Relaxed structures: Fm-3m CaSe(100) on I-42d CuInSe2(110)

8 cells of CaSe(100) on 3 of CuInSe2(110), with [010] along [001]; the film is strained by +3.7% and −1.9% in the plane and −0.1% along its normal. The learned potential PET-MAD placed the film on the substrate, for up to three pairs of terminations. DFT then relaxed up to 6 Å on each side of the interface, with the rest of the substrate held and the rest of the film rigid, and the same atoms of each slab alone.

The strained slab of Fm-3m CaSe(100) alone (56 Ca and 56 Se atoms), relaxed in r2SCAN+rVV10:
112
Lattice="-9.4933 6.689 0 -2.323 -13.3781 0 0 0 32" pbc="T T F"
Se -3.613 -10.181 7.111
Se -8.36 -6.835 7.112
Se -4.219 -6.002 7.112
Se -8.964 -2.656 7.112
Se -4.828 -1.818 7.111
Se -0.685 -0.984 7.112
Se -9.574 1.526 7.111
Se -5.431 2.363 7.111
Ca -5.99 -8.513 7.227
Ca -1.846 -7.676 7.226
Ca -10.734 -5.167 7.225
Ca -6.592 -4.333 7.228
Ca -2.456 -3.494 7.226
Ca -7.202 -0.15 7.227
Ca -3.06 0.688 7.227
Ca -7.807 4.03 7.226
Ca -3.614 -10.181 10.068
Se -5.989 -8.509 10.11
Se -1.847 -7.67 10.11
Ca -8.36 -6.836 10.069
Ca -4.221 -5.999 10.068
Se -10.736 -5.164 10.11
Se -6.594 -4.325 10.11
Se -2.454 -3.492 10.11
Ca -8.966 -2.654 10.069
Ca -4.825 -1.819 10.068
Ca -0.686 -0.983 10.068
Se -7.199 -0.145 10.11
Se -3.059 0.691 10.111
Ca -9.572 1.524 10.069
Ca -5.431 2.362 10.07
Se -7.807 4.035 10.11
Se -3.614 -10.177 13.041
Ca -5.987 -8.505 13.041
Ca -1.847 -7.669 13.041
Se -8.361 -6.833 13.041
Se -4.22 -5.997 13.041
Ca -10.734 -5.16 13.041
Ca -6.593 -4.324 13.041
Ca -2.452 -3.488 13.041
Se -8.966 -2.652 13.041
Se -4.826 -1.816 13.041
Se -0.685 -0.98 13.041
Ca -7.199 -0.144 13.041
Ca -3.058 0.692 13.041
Se -9.572 1.529 13.041
Se -5.432 2.365 13.041
Ca -7.805 4.037 13.041
Ca -3.614 -10.177 16
Se -5.987 -8.505 16
Se -1.847 -7.669 16
Ca -8.361 -6.833 16
Ca -4.22 -5.997 16
Se -10.734 -5.16 16
Se -6.593 -4.324 16
Se -2.452 -3.488 16
Ca -8.966 -2.652 16
Ca -4.826 -1.816 16
Ca -0.685 -0.98 16
Se -7.199 -0.144 16
Se -3.058 0.692 16
Ca -9.572 1.529 16
Ca -5.432 2.365 16
Se -7.805 4.037 16
Se -3.614 -10.177 18.959
Ca -5.987 -8.505 18.959
Ca -1.847 -7.669 18.959
Se -8.361 -6.833 18.959
Se -4.22 -5.997 18.959
Ca -10.734 -5.16 18.959
Ca -6.593 -4.324 18.959
Ca -2.452 -3.488 18.959
Se -8.966 -2.652 18.959
Se -4.826 -1.816 18.959
Se -0.685 -0.98 18.959
Ca -7.199 -0.144 18.959
Ca -3.058 0.692 18.959
Se -9.572 1.529 18.959
Se -5.432 2.365 18.959
Ca -7.805 4.037 18.959
Ca -3.612 -10.176 21.931
Se -5.99 -8.508 21.889
Se -1.849 -7.672 21.889
Ca -8.359 -6.831 21.931
Ca -4.218 -5.995 21.931
Se -10.736 -5.163 21.889
Se -6.596 -4.327 21.889
Se -2.455 -3.491 21.889
Ca -8.965 -2.651 21.931
Ca -4.824 -1.815 21.931
Ca -0.683 -0.979 21.931
Se -7.202 -0.147 21.889
Se -3.061 0.69 21.889
Ca -9.571 1.53 21.931
Ca -5.43 2.366 21.931
Se -7.807 4.034 21.889
Ca -5.987 -8.508 24.776
Ca -1.846 -7.672 24.776
Ca -10.733 -5.163 24.776
Ca -6.593 -4.327 24.776
Ca -2.452 -3.491 24.776
Ca -7.199 -0.146 24.776
Ca -3.058 0.69 24.776
Ca -7.804 4.034 24.776
Se -3.614 -10.18 24.89
Se -8.361 -6.836 24.89
Se -4.22 -6 24.89
Se -8.966 -2.655 24.89
Se -4.826 -1.819 24.89
Se -0.685 -0.983 24.89
Se -9.572 1.525 24.89
Se -5.432 2.362 24.89
